Relaxed point defects in FeCo4 (I4/m)

Each is one defect in a periodic cell, named by the atoms that it adds and removes. Nearby atoms may have rearranged, and its site needn't be the most stable one. Unless it was free, the lattice is the bulk crystal's, which may come from another functional.

In in place of one Co atom (Co63Fe16In, net moment 165.9 μB), relaxed in r2SCAN:
80
Lattice="6.2966 -6.2966 -5.6175 -6.2966 -6.2966 -5.6175 -6.2966 6.2966 -5.6175" pbc="T T T"
Co -3.772 -7.591 -14.026
Co -5.028 -3.779 -14.017
Co -1.884 -6.931 -12.64
Co -4.407 -5.67 -12.632
Co -6.936 -4.419 -12.632
Fe -3.143 -3.143 -12.629
Co -5.667 -1.876 -12.631
Co -1.285 -8.806 -11.235
Co -3.778 -7.57 -11.235
Fe -6.294 -6.298 -11.235
Fe -0.012 -6.287 -11.235
Co -2.512 -5.031 -11.235
Co -5.03 -3.782 -11.235
Co -7.561 -2.517 -11.235
Co -1.259 -2.509 -11.235
Co -10.066 -1.272 -11.235
Co -3.785 -1.261 -11.235
Co -0.722 -10.745 -9.764
Co 0.606 -8.097 -9.757
Co -1.884 -6.931 -9.83
Co -4.407 -5.67 -9.838
Co -6.936 -4.419 -9.838
Co -0.631 -4.405 -9.836
Fe -3.143 -3.143 -9.841
Co -5.667 -1.876 -9.839
Co 0.649 -1.884 -9.834
Co -8.182 -0.636 -9.831
Co -1.881 -0.634 -9.832
Co -10.674 0.555 -9.763
Co -4.422 0.637 -9.833
Co -5.028 -3.779 -8.453
Co -1.273 -8.812 -8.413
Co -3.772 -7.591 -8.444
Co 2.517 -7.55 -8.412
Fe -0.012 -6.272 -8.411
Co -2.504 -5.033 -8.442
Co 1.264 -3.783 -8.427
Co -7.57 -2.515 -8.44
Co -1.238 -2.503 -8.447
Co -3.78 -1.253 -8.44
Fe -6.309 0.025 -8.442
Fe 0.001 -0.008 -8.414
Co -8.801 1.263 -8.41
Co -2.545 1.251 -8.403
Co -5.033 2.514 -8.425
Co -4.377 -5.742 -7.089
Co -7.019 -4.449 -7.089
Fe -3.06 -3.116 -7.088
Co -5.69 -1.8 -7.096
Co -1.885 -6.933 -7.022
Co 4.416 -6.93 -7.02
Co 1.874 -5.659 -7.019
Co -0.632 -4.402 -7.021
Fe 3.144 -3.161 -7.022
Co 0.643 -1.886 -7.021
Co -1.88 -0.634 -7.019
Co -4.426 0.635 -7.018
Co -6.927 1.892 -7.016
Fe -3.15 3.14 -7.018
Co -5.648 4.412 -7.018
Fe -0.005 -6.29 -5.618
Co -2.502 -5.03 -5.618
Co 3.766 -5.047 -5.618
In -5.065 -3.778 -5.618
Co 1.264 -3.783 -5.618
Co -1.245 -2.502 -5.618
Co -3.781 -1.255 -5.618
Co -2.521 1.26 -5.618
Co -5.03 2.515 -5.618
Fe -6.295 6.285 -5.618
Co -0.632 -4.402 -4.214
Fe 3.144 -3.161 -4.213
Co 0.643 -1.886 -4.214
Co -1.88 -0.634 -4.216
Co -4.426 0.635 -4.217
Fe -3.15 3.14 -4.217
Fe -3.06 -3.116 -4.147
Co -1.238 -2.503 -2.788
Fe 0.001 -0.008 -2.821
Co -2.545 1.251 -2.832

Au in place of one Fe atom (AuCo64Fe15, net moment 165.8 μB), relaxed in r2SCAN:
80
Lattice="6.2966 -6.2966 -5.6175 -6.2966 -6.2966 -5.6175 -6.2966 6.2966 -5.6175" pbc="T T T"
Co -3.774 -7.564 -14.027
Co -5.029 -3.774 -14.027
Co -1.882 -6.925 -12.638
Co -4.411 -5.66 -12.63
Co -6.933 -4.411 -12.63
Fe -9.446 -3.141 -12.634
Fe -3.141 -3.147 -12.634
Co -5.669 -1.882 -12.638
Co -1.271 -8.798 -11.235
Co -3.779 -7.562 -11.235
Co -2.51 -5.029 -11.235
Co -5.031 -3.779 -11.235
Co -7.564 -2.51 -11.235
Co -1.248 -2.488 -11.235
Co -3.796 -1.271 -11.235
Co -10.105 -1.248 -11.235
Co -0.668 -10.623 -9.757
Co 0.625 -8.183 -9.833
Co -1.882 -6.925 -9.832
Co -4.411 -5.66 -9.84
Co -6.933 -4.411 -9.84
Co -0.625 -4.41 -9.833
Fe -9.446 -3.141 -9.836
Fe -3.141 -3.147 -9.836
Co 0.668 -1.971 -9.757
Co -5.669 -1.882 -9.832
Co -1.971 -0.668 -9.757
Co -8.183 -0.625 -9.833
Co -4.41 0.625 -9.833
Co -10.623 0.668 -9.757
Co -1.275 -8.792 -8.408
Co -3.774 -7.564 -8.444
Co 2.495 -7.572 -8.445
Fe 0 -6.297 -8.426
Co -2.495 -5.021 -8.445
Co -5.029 -3.774 -8.444
Co 1.275 -3.801 -8.408
Co -7.572 -2.495 -8.445
Co -1.267 -2.522 -8.409
Co -3.801 -1.275 -8.408
Fe -6.297 0 -8.426
Fe 0 0 -8.431
Co -8.792 1.275 -8.408
Co -2.522 1.267 -8.409
Co -5.021 2.495 -8.445
Co 4.326 -6.964 -7.096
Co -4.326 -5.629 -7.096
Co -6.964 -4.326 -7.096
Co -5.629 4.326 -7.096
Co -1.887 -6.921 -7.02
Co 1.887 -5.672 -7.02
Co -0.628 -4.414 -7.021
Fe 3.149 -3.155 -7.016
Fe -3.155 -3.149 -7.016
Co -5.672 -1.887 -7.02
Co 0.637 -1.885 -7.013
Co -1.885 -0.637 -7.013
Co -4.414 0.628 -7.021
Co -6.921 1.887 -7.02
Fe 0 -6.297 -5.618
Co -2.501 -5.025 -5.618
Co 3.808 -5.049 -5.618
Co -5.049 -3.808 -5.618
Co 1.268 -3.787 -5.618
Co -1.266 -2.518 -5.618
Co -3.787 -1.268 -5.618
Fe -6.297 0 -5.618
Fe 0 0 -5.618
Co -2.518 1.266 -5.618
Co -5.025 2.501 -5.618
Co -0.628 -4.414 -4.214
Fe 3.149 -3.155 -4.219
Fe -3.155 -3.149 -4.219
Co 0.637 -1.885 -4.222
Co -1.885 -0.637 -4.222
Co -4.414 0.628 -4.214
Co -1.267 -2.522 -2.826
Fe 0 0 -2.804
Co -2.522 1.267 -2.826
Au 0 0 0

Au in place of one Co atom (AuCo63Fe16, net moment 166.7 μB), relaxed in r2SCAN:
80
Lattice="6.2966 -6.2966 -5.6175 -6.2966 -6.2966 -5.6175 -6.2966 6.2966 -5.6175" pbc="T T T"
Co -3.774 -7.589 -14.027
Co -5.033 -3.783 -14.048
Co -1.885 -6.934 -12.638
Co -4.411 -5.666 -12.633
Co -6.935 -4.418 -12.634
Fe -3.148 -3.145 -12.631
Co -5.665 -1.88 -12.634
Co -1.248 -8.821 -11.235
Co -3.776 -7.567 -11.235
Fe -0.009 -6.285 -11.235
Co -2.512 -5.032 -11.235
Co -5.035 -3.782 -11.235
Co -7.564 -2.515 -11.235
Co -1.262 -2.508 -11.235
Co -10.07 -1.274 -11.235
Co -3.784 -1.262 -11.235
Co -0.717 -10.743 -9.768
Co 0.605 -8.095 -9.76
Co -1.885 -6.934 -9.832
Co -4.411 -5.666 -9.837
Co -6.935 -4.418 -9.836
Co -0.632 -4.405 -9.835
Fe -3.148 -3.145 -9.84
Co -5.665 -1.88 -9.836
Co 0.645 -1.881 -9.835
Co -8.181 -0.636 -9.83
Co -1.879 -0.635 -9.833
Co -10.68 0.554 -9.758
Co -4.422 0.636 -9.833
Co -1.275 -8.811 -8.413
Co -3.774 -7.589 -8.443
Co 2.516 -7.551 -8.415
Fe -0.011 -6.272 -8.412
Co -2.505 -5.033 -8.441
Co -5.033 -3.783 -8.422
Co 1.266 -3.782 -8.425
Co -7.571 -2.514 -8.44
Co -1.237 -2.504 -8.447
Co -3.78 -1.255 -8.437
Fe -6.307 0.025 -8.44
Fe -0.002 -0.009 -8.413
Co -8.801 1.263 -8.411
Co -2.541 1.253 -8.407
Co -5.031 2.515 -8.427
Co -4.383 -5.743 -7.095
Co -7.013 -4.446 -7.085
Fe -3.063 -3.117 -7.086
Co -5.692 -1.798 -7.092
Co -1.884 -6.933 -7.022
Co 4.417 -6.932 -7.02
Co 1.875 -5.661 -7.02
Co -0.635 -4.404 -7.017
Fe 3.151 -3.162 -7.016
Co 0.643 -1.885 -7.019
Co -1.885 -0.634 -7.017
Co -4.424 0.639 -7.017
Co -6.928 1.892 -7.018
Fe -3.15 3.141 -7.02
Co -5.651 4.415 -7.017
Fe -6.285 -6.285 -5.618
Fe -0.004 -6.296 -5.618
Co -2.522 -5.032 -5.618
Co 3.769 -5.047 -5.618
Au -5.037 -3.775 -5.618
Co 1.266 -3.783 -5.618
Co -1.25 -2.505 -5.618
Co -3.797 -1.263 -5.618
Fe 0.001 -0.001 -5.618
Co -2.519 1.264 -5.618
Co -5.032 2.518 -5.618
Co -0.635 -4.404 -4.218
Fe 3.151 -3.162 -4.219
Co 0.643 -1.885 -4.216
Co -1.885 -0.634 -4.218
Co -4.424 0.639 -4.218
Fe -3.15 3.141 -4.215
Fe -3.063 -3.117 -4.149
Co -1.237 -2.504 -2.788
Fe -0.002 -0.009 -2.822
Co -2.541 1.253 -2.828

Pd in place of one Fe atom (Co64Fe15Pd, net moment 166.1 μB), relaxed in r2SCAN:
80
Lattice="6.2966 -6.2966 -5.6175 -6.2966 -6.2966 -5.6175 -6.2966 6.2966 -5.6175" pbc="T T T"
Co -3.779 -7.563 -14.032
Co -5.03 -3.779 -14.032
Co -1.883 -6.927 -12.639
Co -4.413 -5.661 -12.632
Co -6.932 -4.413 -12.632
Fe -9.445 -3.141 -12.634
Fe -3.141 -3.148 -12.634
Co -5.666 -1.883 -12.639
Co -1.269 -8.802 -11.235
Co -3.78 -7.563 -11.235
Co -2.512 -5.03 -11.235
Co -5.03 -3.78 -11.235
Co -7.563 -2.512 -11.235
Co -1.244 -2.478 -11.235
Co -3.792 -1.269 -11.235
Co -10.116 -1.244 -11.235
Co -0.661 -10.64 -9.773
Co 0.628 -8.183 -9.834
Co -1.883 -6.927 -9.831
Co -4.413 -5.661 -9.838
Co -6.932 -4.413 -9.838
Co -0.628 -4.41 -9.834
Fe -9.445 -3.141 -9.836
Fe -3.141 -3.148 -9.836
Co 0.661 -1.953 -9.773
Co -5.666 -1.883 -9.831
Co -1.953 -0.661 -9.773
Co -8.183 -0.628 -9.834
Co -4.41 0.628 -9.834
Co -10.64 0.661 -9.773
Co -1.273 -8.797 -8.412
Co -3.779 -7.563 -8.438
Co 2.5 -7.569 -8.44
Fe 0 -6.297 -8.426
Co -2.5 -5.024 -8.44
Co -5.03 -3.779 -8.438
Co 1.273 -3.796 -8.412
Co -7.569 -2.5 -8.44
Co -1.267 -2.518 -8.414
Co -3.796 -1.273 -8.412
Fe -6.297 0 -8.426
Fe 0 0 -8.442
Co -8.797 1.273 -8.412
Co -2.518 1.267 -8.414
Co -5.024 2.5 -8.44
Co 4.343 -6.957 -7.08
Co -4.343 -5.636 -7.08
Co -6.957 -4.343 -7.08
Co -5.636 4.343 -7.08
Co -1.887 -6.925 -7.019
Co 1.887 -5.669 -7.019
Co -0.631 -4.413 -7.022
Fe 3.148 -3.156 -7.017
Fe -3.156 -3.148 -7.017
Co -5.669 -1.887 -7.019
Co 0.635 -1.884 -7.014
Co -1.884 -0.635 -7.014
Co -4.413 0.631 -7.022
Co -6.925 1.887 -7.019
Fe 0 -6.297 -5.618
Co 3.819 -5.053 -5.618
Co -2.505 -5.028 -5.618
Co -5.053 -3.819 -5.618
Co 1.266 -3.785 -5.618
Co -1.266 -2.517 -5.618
Co -3.785 -1.266 -5.618
Fe -6.297 0 -5.618
Fe 0 0 -5.618
Co -2.517 1.266 -5.618
Co -5.028 2.505 -5.618
Co -0.631 -4.413 -4.214
Fe 3.148 -3.156 -4.218
Fe -3.156 -3.148 -4.218
Co 0.635 -1.884 -4.221
Co -1.884 -0.635 -4.221
Co -4.413 0.631 -4.214
Co -1.267 -2.518 -2.821
Fe 0 0 -2.793
Co -2.518 1.267 -2.821
Pd 0 0 0

Pd in place of one Co atom (Co63Fe16Pd, net moment 167 μB), relaxed in r2SCAN:
80
Lattice="6.2966 -6.2966 -5.6175 -6.2966 -6.2966 -5.6175 -6.2966 6.2966 -5.6175" pbc="T T T"
Co -5.034 -3.784 -14.061
Co -3.776 -7.584 -14.03
Co -1.885 -6.934 -12.638
Co -4.412 -5.663 -12.635
Co -6.934 -4.416 -12.637
Fe -3.15 -3.147 -12.634
Co -5.663 -1.883 -12.636
Co -1.236 -8.823 -11.235
Co -3.777 -7.565 -11.235
Fe -0.006 -6.288 -11.235
Co -2.513 -5.033 -11.235
Co -5.035 -3.782 -11.235
Co -7.565 -2.514 -11.235
Co -1.264 -2.509 -11.235
Co -10.075 -1.271 -11.235
Co -3.783 -1.262 -11.235
Co -0.697 -10.733 -9.782
Co 0.612 -8.113 -9.777
Co -1.885 -6.934 -9.832
Co -4.412 -5.663 -9.835
Co -6.934 -4.416 -9.834
Co -0.633 -4.407 -9.833
Fe -3.15 -3.147 -9.837
Co -5.663 -1.883 -9.834
Co 0.641 -1.882 -9.834
Co -8.18 -0.636 -9.83
Co -1.88 -0.636 -9.832
Co -10.686 0.572 -9.773
Co -4.419 0.635 -9.832
Co -1.271 -8.811 -8.417
Co -3.776 -7.584 -8.44
Co 2.515 -7.555 -8.42
Fe -0.008 -6.277 -8.415
Co -2.508 -5.033 -8.436
Co -5.034 -3.784 -8.409
Co 1.266 -3.782 -8.425
Co -7.568 -2.514 -8.435
Co -1.243 -2.506 -8.441
Co -3.782 -1.259 -8.432
Fe -6.304 0.02 -8.437
Fe -0.002 -0.006 -8.418
Co -8.805 1.264 -8.416
Co -2.534 1.256 -8.412
Co -5.031 2.515 -8.428
Co -4.39 -5.725 -7.079
Co -6.994 -4.436 -7.07
Fe -3.083 -3.125 -7.07
Co -5.685 -1.817 -7.076
Co -1.884 -6.933 -7.023
Co 4.416 -6.933 -7.021
Co 1.878 -5.661 -7.021
Co -0.636 -4.408 -7.016
Fe 3.152 -3.158 -7.016
Co 0.64 -1.884 -7.019
Co -1.886 -0.634 -7.018
Co -4.421 0.638 -7.018
Co -6.93 1.89 -7.02
Fe -3.15 3.144 -7.021
Co -5.656 4.415 -7.018
Fe -6.282 -6.278 -5.618
Fe -0.003 -6.298 -5.618
Co -2.531 -5.031 -5.618
Co 3.776 -5.044 -5.618
Pd -5.028 -3.776 -5.618
Co 1.267 -3.784 -5.618
Co -1.255 -2.509 -5.618
Co -3.8 -1.271 -5.618
Fe 0 -0.001 -5.618
Co -2.517 1.265 -5.618
Co -5.032 2.517 -5.618
Co -0.636 -4.408 -4.219
Fe 3.152 -3.158 -4.22
Fe -3.083 -3.125 -4.165
Co 0.64 -1.884 -4.216
Co -1.886 -0.634 -4.217
Co -4.421 0.638 -4.217
Fe -3.15 3.144 -4.214
Co -1.243 -2.506 -2.794
Fe -0.002 -0.006 -2.817
Co -2.534 1.256 -2.823

Zn in place of one Fe atom (Co64Fe15Zn, net moment 165.6 μB), relaxed in r2SCAN:
80
Lattice="6.2966 -6.2966 -5.6175 -6.2966 -6.2966 -5.6175 -6.2966 6.2966 -5.6175" pbc="T T T"
Fe -6.294 -6.295 -14.063
Co -3.778 -7.559 -14.037
Co -5.029 -3.779 -14.037
Fe -3.144 -9.446 -12.635
Co -1.88 -6.928 -12.638
Co -4.411 -5.66 -12.637
Co -6.929 -4.412 -12.637
Fe -9.443 -3.144 -12.635
Fe -3.142 -3.145 -12.636
Co -5.661 -1.882 -12.638
Co -1.263 -8.804 -11.234
Co -3.78 -7.559 -11.234
Fe -6.294 -6.295 -11.234
Co -2.511 -5.031 -11.234
Co -5.03 -3.781 -11.234
Co -7.558 -2.513 -11.234
Co -1.249 -2.493 -11.234
Co -10.095 -1.25 -11.234
Co -3.784 -1.265 -11.234
Co -0.644 -10.674 -9.803
Fe -3.144 -9.446 -9.833
Co 0.638 -8.18 -9.83
Co -1.88 -6.928 -9.83
Co -4.411 -5.66 -9.831
Co -6.929 -4.412 -9.831
Co -0.631 -4.41 -9.83
Fe -9.443 -3.144 -9.832
Fe -3.142 -3.145 -9.833
Co -5.661 -1.882 -9.83
Co 0.651 -1.916 -9.803
Co -8.179 -0.633 -9.83
Co -1.915 -0.646 -9.803
Co -10.672 0.649 -9.803
Co -4.408 0.636 -9.83
Co -1.264 -8.807 -8.422
Co -3.778 -7.559 -8.431
Co 2.515 -7.562 -8.428
Fe -6.294 -6.295 -8.405
Fe 0.003 -6.295 -8.425
Co -2.509 -5.028 -8.429
Co -5.029 -3.779 -8.431
Co 1.27 -3.783 -8.422
Co -7.56 -2.51 -8.428
Co -1.261 -2.514 -8.42
Co -3.782 -1.265 -8.422
Fe -6.293 0.002 -8.425
Co -8.805 1.268 -8.422
Co -2.513 1.266 -8.42
Co -5.027 2.514 -8.429
Co -1.882 -6.929 -7.021
Co 4.382 -6.942 -7.048
Co 1.888 -5.66 -7.021
Co -4.375 -5.647 -7.048
Co -6.941 -4.377 -7.047
Co -0.63 -4.412 -7.021
Fe -3.148 -3.148 -7.018
Co -5.659 -1.883 -7.021
Co 0.638 -1.881 -7.019
Co -1.88 -0.633 -7.019
Co -4.41 0.635 -7.021
Co -6.928 1.887 -7.021
Co -5.646 4.38 -7.048
Zn -6.294 -6.295 -5.617
Fe 0.003 -6.295 -5.616
Co -2.507 -5.029 -5.616
Co 3.805 -5.043 -5.616
Co -5.041 -3.8 -5.616
Co 1.267 -3.781 -5.616
Co -1.261 -2.512 -5.616
Co -3.779 -1.263 -5.616
Fe -6.293 0.002 -5.616
Co -2.51 1.266 -5.616
Co -5.027 2.511 -5.616
Co -0.63 -4.412 -4.212
Fe -3.148 -3.148 -4.215
Co 0.638 -1.881 -4.213
Co -1.88 -0.633 -4.213
Co -4.41 0.635 -4.212
Co -1.261 -2.514 -2.813
Co -2.512 1.266 -2.813

Zn in place of one Co atom (Co63Fe16Zn, net moment 166.4 μB), relaxed in r2SCAN:
80
Lattice="6.2966 -6.2966 -5.6175 -6.2966 -6.2966 -5.6175 -6.2966 6.2966 -5.6175" pbc="T T T"
Co -3.777 -7.568 -14.038
Fe -6.294 -6.296 -14.04
Co -5.03 -3.78 -14.048
Co -1.881 -6.931 -12.637
Co -4.408 -5.663 -12.637
Co -6.929 -4.413 -12.637
Fe -9.442 -3.149 -12.636
Fe -3.144 -3.145 -12.636
Co -5.659 -1.882 -12.636
Co -1.255 -8.812 -11.234
Co -3.78 -7.563 -11.234
Fe -6.294 -6.295 -11.234
Fe 0 -6.294 -11.234
Co -2.511 -5.03 -11.234
Co -5.028 -3.782 -11.234
Co -7.556 -2.513 -11.234
Co -1.259 -2.509 -11.234
Co -10.071 -1.261 -11.234
Co -3.78 -1.262 -11.234
Co -0.669 -10.717 -9.804
Co 0.629 -8.15 -9.799
Co -1.881 -6.931 -9.831
Co -4.408 -5.662 -9.831
Co -6.929 -4.413 -9.831
Co -0.629 -4.408 -9.832
Fe -9.442 -3.149 -9.831
Fe -3.144 -3.145 -9.832
Co -5.659 -1.882 -9.832
Co 0.643 -1.879 -9.833
Co -8.177 -0.634 -9.829
Co -1.876 -0.631 -9.832
Co -10.688 0.609 -9.801
Co -4.413 0.637 -9.829
Co -1.263 -8.809 -8.42
Co -3.777 -7.568 -8.43
Co 2.519 -7.555 -8.42
Fe -6.294 -6.296 -8.428
Fe 0.001 -6.291 -8.423
Co -2.507 -5.032 -8.432
Co -5.03 -3.78 -8.42
Co 1.267 -3.781 -8.426
Co -7.56 -2.512 -8.43
Co -1.253 -2.508 -8.432
Co -3.778 -1.259 -8.43
Fe -6.296 0.006 -8.427
Co -8.803 1.265 -8.418
Co -2.52 1.261 -8.416
Co -5.029 2.516 -8.424
Co -5.667 -1.853 -7.051
Co -1.881 -6.93 -7.021
Co 4.421 -6.928 -7.018
Co -4.391 -5.688 -7.049
Co 1.883 -5.659 -7.021
Co -6.966 -4.42 -7.046
Co -0.633 -4.408 -7.021
Fe -3.113 -3.135 -7.045
Fe 3.15 -3.149 -7.021
Co 0.641 -1.883 -7.021
Co -1.882 -0.635 -7.018
Co -4.412 0.636 -7.017
Co -6.926 1.888 -7.019
Co -5.653 4.418 -7.018
Fe -6.282 -6.278 -5.616
Fe 0.002 -6.294 -5.616
Co -2.518 -5.028 -5.616
Co 3.78 -5.036 -5.616
Zn -5.065 -3.783 -5.616
Co 1.267 -3.782 -5.616
Co -1.252 -2.508 -5.616
Co -3.787 -1.273 -5.616
Co -2.512 1.266 -5.616
Co -5.028 2.517 -5.616
Co -0.633 -4.408 -4.212
Fe -3.113 -3.136 -4.188
Fe 3.15 -3.15 -4.212
Co 0.641 -1.883 -4.211
Co -1.882 -0.635 -4.215
Co -4.412 0.636 -4.216
Co -1.253 -2.508 -2.801
Co -2.52 1.262 -2.816

Nb in place of one Fe atom (Co64Fe15Nb, net moment 164.7 μB), relaxed in r2SCAN:
80
Lattice="6.2966 -6.2966 -5.6175 -6.2966 -6.2966 -5.6175 -6.2966 6.2966 -5.6175" pbc="T T T"
Co -3.776 -7.565 -14.032
Co -5.028 -3.776 -14.032
Fe -3.147 -9.445 -12.639
Co -1.881 -6.927 -12.637
Co -4.407 -5.659 -12.632
Co -6.934 -4.407 -12.632
Fe -3.148 -3.147 -12.639
Co -5.667 -1.881 -12.637
Co -1.269 -8.805 -11.235
Co -3.78 -7.562 -11.235
Co -2.508 -5.027 -11.235
Co -5.032 -3.78 -11.235
Co -7.566 -2.508 -11.235
Co -1.273 -2.526 -11.235
Co -10.067 -1.273 -11.235
Co -3.789 -1.269 -11.235
Co -0.649 -10.652 -9.78
Fe -3.147 -9.445 -9.831
Co 0.624 -8.182 -9.832
Co -1.881 -6.927 -9.833
Co -4.407 -5.659 -9.838
Co -6.934 -4.407 -9.838
Co -0.624 -4.411 -9.832
Fe -3.148 -3.147 -9.831
Co -5.667 -1.881 -9.833
Co 0.649 -1.941 -9.78
Co -8.182 -0.624 -9.832
Co -1.941 -0.649 -9.78
Co -10.652 0.649 -9.78
Co -4.411 0.624 -9.832
Co -1.277 -8.784 -8.407
Co -3.776 -7.565 -8.439
Co 2.487 -7.574 -8.446
Fe 0 -6.297 -8.426
Co -2.487 -5.02 -8.446
Co -5.028 -3.776 -8.439
Co 1.277 -3.809 -8.407
Co -7.574 -2.487 -8.446
Co -1.268 -2.52 -8.414
Co -3.809 -1.277 -8.407
Fe -6.297 0 -8.426
Fe 0 0 -8.397
Co -8.784 1.277 -8.407
Co -2.52 1.268 -8.414
Co -5.02 2.487 -8.446
Co 4.356 -6.946 -7.073
Co -4.356 -5.647 -7.073
Co -6.946 -4.356 -7.073
Co -5.647 4.356 -7.073
Co -1.886 -6.921 -7.02
Co 1.886 -5.673 -7.02
Co -0.63 -4.416 -7.02
Fe -3.149 -3.15 -7.021
Co -5.673 -1.886 -7.02
Co 0.637 -1.889 -7.014
Co -1.889 -0.637 -7.014
Co -4.416 0.63 -7.02
Co -6.921 1.886 -7.02
Fe -3.15 3.149 -7.021
Fe 0 -6.297 -5.618
Co -2.508 -5.027 -5.618
Co 3.771 -5.023 -5.618
Co -5.023 -3.771 -5.618
Co 1.27 -3.789 -5.618
Co -1.265 -2.517 -5.618
Co -3.789 -1.27 -5.618
Fe -6.297 0 -5.618
Fe 0 0 -5.618
Co -2.517 1.265 -5.618
Co -5.027 2.508 -5.618
Co -0.63 -4.416 -4.215
Fe -3.149 -3.15 -4.214
Co 0.637 -1.889 -4.221
Co -1.889 -0.637 -4.221
Co -4.416 0.63 -4.215
Fe -3.15 3.149 -4.214
Co -1.268 -2.52 -2.821
Fe 0 0 -2.838
Co -2.52 1.268 -2.821
Nb 0 0 0

Nb in place of one Co atom (Co63Fe16Nb, net moment 165.1 μB), relaxed in r2SCAN:
80
Lattice="6.2966 -6.2966 -5.6175 -6.2966 -6.2966 -5.6175 -6.2966 6.2966 -5.6175" pbc="T T T"
Co -3.769 -7.593 -14.022
Co -5.024 -3.779 -14.013
Co -1.882 -6.93 -12.642
Co -4.408 -5.669 -12.634
Co -6.935 -4.416 -12.635
Fe -3.144 -3.145 -12.631
Co -5.667 -1.875 -12.632
Co -1.291 -8.794 -11.235
Co -3.779 -7.568 -11.235
Fe -6.293 -6.298 -11.235
Fe -0.008 -6.291 -11.235
Co -2.511 -5.033 -11.235
Co -5.032 -3.783 -11.235
Co -7.563 -2.514 -11.235
Co -1.262 -2.513 -11.235
Co -10.072 -1.272 -11.235
Co -3.784 -1.259 -11.235
Fe -0.01 -0.029 -11.235
Co -0.689 -10.732 -9.784
Co 0.618 -8.121 -9.782
Co -1.882 -6.93 -9.828
Co -4.408 -5.669 -9.836
Co -6.935 -4.416 -9.836
Co -0.633 -4.407 -9.834
Fe -3.144 -3.145 -9.839
Co -5.667 -1.875 -9.838
Co 0.645 -1.885 -9.832
Co -8.184 -0.634 -9.832
Co -1.884 -0.633 -9.829
Co -10.69 0.579 -9.788
Co -4.417 0.638 -9.833
Co -5.024 -3.779 -8.457
Co -1.269 -8.811 -8.416
Co -3.769 -7.593 -8.449
Co 2.513 -7.554 -8.417
Fe -0.014 -6.267 -8.407
Co -2.508 -5.033 -8.435
Co 1.264 -3.784 -8.428
Co -7.565 -2.515 -8.436
Co -1.242 -2.503 -8.443
Co -3.783 -1.257 -8.436
Fe -6.311 0.029 -8.446
Fe 0.001 -0.005 -8.416
Co -2.546 1.25 -8.401
Co -8.805 1.264 -8.417
Co -5.033 2.513 -8.425
Co -4.393 -5.718 -7.064
Co -6.986 -4.435 -7.069
Fe -3.084 -3.126 -7.068
Co -5.679 -1.824 -7.071
Co -1.888 -6.931 -7.021
Co 4.413 -6.93 -7.024
Co 1.879 -5.658 -7.02
Co -0.632 -4.402 -7.018
Fe 3.15 -3.161 -7.021
Co 0.641 -1.885 -7.022
Co -1.881 -0.634 -7.021
Co -4.426 0.631 -7.019
Co -6.929 1.889 -7.019
Fe -3.151 3.143 -7.02
Co -5.651 4.411 -7.02
Fe -0.005 -6.29 -5.618
Co -2.499 -5.027 -5.618
Co 3.774 -5.043 -5.618
Nb -5.058 -3.782 -5.618
Co 1.265 -3.782 -5.618
Co -1.253 -2.505 -5.618
Co -3.769 -1.254 -5.618
Co -2.519 1.26 -5.618
Co -5.032 2.513 -5.618
Co -0.632 -4.402 -4.217
Fe 3.15 -3.161 -4.214
Fe -3.084 -3.126 -4.167
Co 0.641 -1.885 -4.213
Co -1.881 -0.634 -4.214
Co -4.426 0.631 -4.216
Fe -3.151 3.143 -4.215
Co -1.242 -2.503 -2.792
Fe 0.001 -0.005 -2.819
Co -2.546 1.25 -2.834

Ag in place of one Fe atom (AgCo64Fe15, net moment 165.7 μB), relaxed in r2SCAN:
80
Lattice="6.2966 -6.2966 -5.6175 -6.2966 -6.2966 -5.6175 -6.2966 6.2966 -5.6175" pbc="T T T"
Co -3.773 -7.561 -14.029
Fe -6.294 -6.295 -14.049
Co -5.028 -3.775 -14.03
Co -1.879 -6.924 -12.637
Co -4.408 -5.658 -12.63
Co -6.93 -4.41 -12.63
Fe -9.442 -3.141 -12.634
Fe -3.14 -3.146 -12.634
Co -5.664 -1.881 -12.637
Co -1.267 -8.799 -11.234
Co -3.776 -7.56 -11.234
Fe -6.293 -6.295 -11.234
Co -2.508 -5.028 -11.234
Co -5.028 -3.777 -11.234
Co -7.56 -2.51 -11.234
Co -1.247 -2.489 -11.234
Co -3.789 -1.269 -11.234
Co -10.099 -1.248 -11.234
Co -0.662 -10.627 -9.763
Co 0.63 -8.18 -9.831
Co -1.879 -6.924 -9.83
Co -4.408 -5.658 -9.838
Co -6.93 -4.41 -9.838
Co -0.624 -4.409 -9.831
Fe -9.442 -3.141 -9.834
Fe -3.14 -3.146 -9.834
Co 0.668 -1.963 -9.762
Co -5.664 -1.881 -9.83
Co -1.962 -0.663 -9.762
Co -8.179 -0.625 -9.831
Co -4.408 0.628 -9.831
Co -10.626 0.666 -9.763
Co -1.271 -8.793 -8.41
Co -3.773 -7.561 -8.439
Co 2.501 -7.569 -8.441
Fe -6.294 -6.295 -8.419
Fe 0.003 -6.295 -8.425
Co -2.495 -5.021 -8.44
Co -5.028 -3.775 -8.438
Co 1.277 -3.797 -8.409
Co -7.567 -2.496 -8.441
Co -1.263 -2.518 -8.411
Co -3.796 -1.272 -8.409
Fe -6.293 0.002 -8.425
Co -8.791 1.276 -8.41
Co -2.517 1.268 -8.412
Co -5.019 2.499 -8.441
Co 4.335 -6.96 -7.088
Co -4.329 -5.63 -7.087
Co -6.959 -4.33 -7.088
Co -5.629 4.333 -7.089
Co -1.882 -6.922 -7.019
Co 1.889 -5.668 -7.019
Co -0.626 -4.412 -7.02
Fe 3.152 -3.152 -7.016
Fe -3.15 -3.147 -7.016
Co -5.667 -1.883 -7.019
Co 0.64 -1.883 -7.012
Co -1.882 -0.635 -7.012
Co -4.411 0.631 -7.02
Co -6.92 1.887 -7.019
Ag -6.294 -6.296 -5.617
Fe 0.003 -6.295 -5.616
Co -2.501 -5.025 -5.617
Co 3.809 -5.045 -5.617
Co -5.044 -3.803 -5.617
Co 1.27 -3.784 -5.616
Co -1.262 -2.515 -5.616
Co -3.783 -1.265 -5.616
Fe -6.293 0.002 -5.616
Co -2.514 1.267 -5.616
Co -5.024 2.506 -5.616
Co -0.626 -4.413 -4.213
Fe 3.152 -3.152 -4.217
Fe -3.151 -3.147 -4.217
Co 0.64 -1.884 -4.22
Co -1.882 -0.635 -4.22
Co -4.411 0.631 -4.213
Co -1.263 -2.518 -2.822
Co -2.517 1.268 -2.821
